Relaxed structures: GaSb/In0.8125Al0.1875As on In0.555Ga0.445As(110)

Each layer is strained to the substrate's lattice, and an alloy is one quasirandom cell.

Bulk In0.8125Al0.1875As, strained in its (110) plane (3 Al, 16 As and 13 In atoms), relaxed in r2SCAN+rVV10:
32
Lattice="8.334 0 0 0 11.786 0 0 0 8.6048" pbc="T T T"
As 6.234 4.284 0.972
In 8.318 0.044 1.051
In 4.182 0.051 1.054
As 2.092 4.376 1.078
In 4.189 5.888 1.061
In 8.307 5.878 1.058
As 2.095 10.297 1.07
As 6.239 10.27 1.076
As 0 1.486 3.231
As 8.326 7.348 3.234
As 4.17 1.367 3.329
In 2.125 2.965 3.267
In 6.212 2.973 3.262
As 4.18 7.229 3.334
In 2.125 8.853 3.267
In 6.213 8.852 3.265
Al 4.184 0.038 5.394
In 8.32 0.048 5.396
As 2.179 4.495 5.38
Al 4.188 5.872 5.396
In 8.309 5.884 5.394
As 2.183 10.415 5.389
As 6.152 10.389 5.378
As 6.151 4.401 5.484
As 4.267 1.456 7.423
As 4.166 7.257 7.424
As 8.237 1.575 7.516
In 2.121 2.96 7.493
Al 6.213 2.954 7.495
As 0.001 7.378 7.522
In 2.124 8.864 7.494
In 6.21 8.858 7.491

A superlattice of the two layers (6 Al, 32 As, 32 Ga, 26 In and 32 Sb atoms), relaxed in r2SCAN:
128
Lattice="8.334 0 0 0 11.786 0 0 0 34.8896" pbc="T T T"
Ga 4.186 0.155 1.017
Ga 8.31 0.16 1.031
Sb 6.242 4.398 1.032
Ga 4.188 5.979 1.018
Ga 8.307 5.981 1.036
Sb 2.085 10.43 1.121
Sb 2.085 4.486 1.165
Sb 6.244 10.387 1.161
Sb 4.172 7.436 3.228
Sb 8.33 1.539 3.28
Sb 4.17 1.553 3.258
Ga 6.254 3.083 3.302
Sb 8.327 7.421 3.253
Ga 2.078 8.968 3.297
Ga 2.079 3.07 3.356
Ga 6.254 8.966 3.351
Ga 0.003 0.124 5.49
Ga 4.163 0.126 5.466
Sb 2.083 4.5 5.54
Sb 6.25 4.503 5.504
Ga 0.001 6.032 5.484
Ga 4.165 6.033 5.459
Sb 2.083 10.371 5.514
Sb 6.25 10.386 5.542
Sb 0.001 1.549 7.696
Sb 4.166 1.542 7.686
Ga 2.086 3.078 7.739
Ga 6.248 3.078 7.715
Sb 0 7.442 7.7
Sb 4.167 7.435 7.688
Ga 2.086 8.968 7.732
Ga 6.247 8.968 7.743
Ga 0 0.134 9.903
Ga 4.168 0.136 9.902
Sb 2.085 4.494 9.945
Sb 6.249 4.489 9.934
Ga 4.168 6.025 9.901
Ga 8.333 6.022 9.904
Sb 2.085 10.388 9.94
Sb 6.249 10.389 9.946
Sb 4.167 1.549 12.115
Sb 0 1.552 12.109
Sb -0.001 7.443 12.109
Sb 4.168 7.44 12.114
Ga 2.085 3.081 12.159
Ga 6.249 3.081 12.16
Ga 2.085 8.973 12.159
Ga 6.249 8.974 12.16
Ga 0 0.136 14.306
Ga 4.168 0.134 14.319
Ga 4.169 6.022 14.318
Ga 8.333 6.025 14.306
Sb 2.083 4.494 14.373
Sb 6.252 4.488 14.386
Sb 2.083 10.388 14.378
Sb 6.252 10.389 14.373
Sb 0.002 1.536 16.514
Sb 4.167 1.544 16.527
Sb 0 7.43 16.509
Sb 4.168 7.439 16.521
Ga 2.082 3.071 16.593
Ga 6.254 3.069 16.62
Ga 2.082 8.962 16.601
Ga 6.254 8.962 16.589
As 2.093 4.291 18.702
As 6.243 4.286 18.742
As 2.093 10.154 18.731
As 6.244 10.17 18.705
In 0 5.826 18.791
In 4.168 5.838 18.807
In 0.005 11.701 18.785
In 4.165 11.713 18.8
As 0.002 1.389 20.938
In 2.128 2.866 20.905
In 6.211 8.753 20.916
In 6.211 2.869 20.963
As 8.332 7.264 20.973
In 2.131 8.75 20.963
As 4.169 1.263 21.052
As 4.179 7.137 21.086
As 2.179 4.382 23.044
As 6.152 10.289 23.043
Al 4.186 5.763 23.126
In 8.309 5.775 23.115
As 2.184 10.325 23.078
Al 4.186 11.728 23.115
In 8.318 11.74 23.108
As 6.149 4.292 23.191
As 4.269 1.354 25.142
As 4.164 7.156 25.143
As 8.236 1.471 25.233
In 2.12 2.858 25.17
Al 6.215 2.851 25.2
As 0.002 7.274 25.237
In 2.122 8.765 25.178
In 6.212 8.757 25.163
As 6.232 4.188 27.272
As 2.092 4.271 27.366
In 4.185 5.788 27.385
In 8.308 5.777 27.383
As 2.093 10.193 27.364
As 6.238 10.164 27.362
In 4.18 11.732 27.377
In 8.317 11.726 27.374
In 6.215 2.865 29.546
As 0 1.375 29.563
In 2.121 2.859 29.555
As 8.326 7.239 29.566
In 2.122 8.747 29.554
In 6.218 8.75 29.554
As 4.171 1.265 29.651
As 4.182 7.131 29.656
As 2.178 4.389 31.669
Al 4.183 5.767 31.716
In 8.311 5.783 31.74
As 2.183 10.307 31.672
As 6.151 10.282 31.67
Al 4.181 11.713 31.713
In 8.321 11.724 31.739
As 6.15 4.301 31.755
Al 6.209 2.846 33.74
As 4.262 1.348 33.751
In 2.128 2.871 33.79
As 4.164 7.15 33.756
In 2.129 8.769 33.78
In 6.203 8.763 33.792
As 8.241 1.483 33.859
As 0.001 7.288 33.871
